Relaxed surfaces of ScNi2Si2 (I4/mmm)

Miller indices refer to the conventional cell with roughly a = 3.8 Å, c = 9.5 Å. A slab's termination, or an adsorbate's site, needn't be the most stable one. Unless it was free, the lattice is the bulk crystal's, which may come from another functional.

A (100) slab (8 Ni, 4 Sc and 8 Si atoms), relaxed in RPBE:
20
Lattice="3.8508 0 0 0 9.6663 0 0 0 20.6762" pbc="T T F"
Si 0 3.61 7.275
Si 0 6.056 7.275
Ni 1.925 2.499 7.593
Ni 1.925 7.167 7.593
Sc 0 0 7.735
Ni 0 2.442 9.342
Sc 1.925 4.833 9.278
Ni 0 7.224 9.342
Si 1.925 1.175 9.412
Si 1.925 8.492 9.412
Ni 1.925 2.391 11.334
Si 0 3.658 11.264
Si 0 6.008 11.264
Ni 1.925 7.276 11.334
Sc 0 0 11.398
Sc 1.925 4.833 12.941
Ni 0 2.334 13.083
Ni 0 7.333 13.083
Si 1.925 1.223 13.401
Si 1.925 8.444 13.401

A (100) slab with CO added as an adsorbate (1 C, 16 Ni, 1 O, 8 Sc and 16 Si atoms), relaxed in RPBE with the first 20 atoms held:
42
Lattice="7.7016 0 0 0 9.6663 0 0 0 20.6762" pbc="T T F"
Si 0 3.61 6.025
Si 3.851 3.61 6.025
Si 0 6.056 6.025
Si 3.851 6.056 6.025
Ni 1.925 2.499 6.343
Ni 5.776 2.499 6.343
Ni 1.925 7.167 6.343
Ni 5.776 7.167 6.343
Sc 0 0 6.485
Sc 3.851 0 6.485
Sc 1.925 4.833 8.028
Sc 5.776 4.833 8.028
Ni 0 2.442 8.092
Ni 3.851 2.442 8.092
Ni 0 7.224 8.092
Ni 3.851 7.224 8.092
Si 1.925 1.175 8.162
Si 5.776 1.175 8.162
Si 1.925 8.492 8.162
Si 5.776 8.492 8.162
Si 0 3.677 10.008
Si 3.851 3.675 9.993
Si -0.001 6.025 10.031
Si 3.85 6.009 9.992
Sc 7.7 0.032 10.132
Ni 1.923 2.411 10.07
Ni 5.779 2.41 10.071
Ni 1.952 7.276 10.1
Ni 5.748 7.276 10.101
Sc 3.851 9.633 10.152
Sc 1.956 4.809 11.696
Sc 5.746 4.811 11.695
Ni -0.001 2.346 11.819
Ni 3.851 2.35 11.812
Ni 0 7.409 11.798
Ni 3.848 7.16 12.042
Si 1.928 1.246 12.148
Si 5.773 1.243 12.148
Si 1.944 8.504 12.086
Si 5.755 8.5 12.089
C 3.833 6.311 13.588
O 3.822 5.884 14.68

A (100) slab with CO added as an adsorbate (1 C, 16 Ni, 1 O, 8 Sc and 16 Si atoms), relaxed in RPBE with the first 20 atoms held:
42
Lattice="7.7016 0 0 0 9.6663 0 0 0 20.6762" pbc="T T F"
Si 0 3.61 6.025
Si 3.851 3.61 6.025
Si 0 6.056 6.025
Si 3.851 6.056 6.025
Ni 1.925 2.499 6.343
Ni 5.776 2.499 6.343
Ni 1.925 7.167 6.343
Ni 5.776 7.167 6.343
Sc 0 0 6.485
Sc 3.851 0 6.485
Sc 1.925 4.833 8.028
Sc 5.776 4.833 8.028
Ni 0 2.442 8.092
Ni 3.851 2.442 8.092
Ni 0 7.224 8.092
Ni 3.851 7.224 8.092
Si 1.925 1.175 8.162
Si 5.776 1.175 8.162
Si 1.925 8.492 8.162
Si 5.776 8.492 8.162
Si 0.002 3.68 10.003
Si 3.848 3.679 9.997
Si 0.012 6.026 10.035
Si 3.849 6.012 9.994
Sc 0.002 0.026 10.125
Ni 1.923 2.408 10.068
Ni 5.782 2.419 10.066
Ni 1.955 7.277 10.097
Ni 5.754 7.274 10.104
Sc 3.857 9.643 10.146
Sc 5.757 4.818 11.687
Ni 0.007 2.349 11.811
Ni 3.855 2.323 11.793
Sc 1.947 4.768 11.758
Ni 0.009 7.421 11.79
Ni 3.882 7.181 12.028
Si 1.927 1.238 12.144
Si 5.787 1.252 12.146
Si 1.959 8.509 12.078
Si 5.778 8.522 12.079
C 3.46 6.089 13.325
O 2.818 5.315 13.984
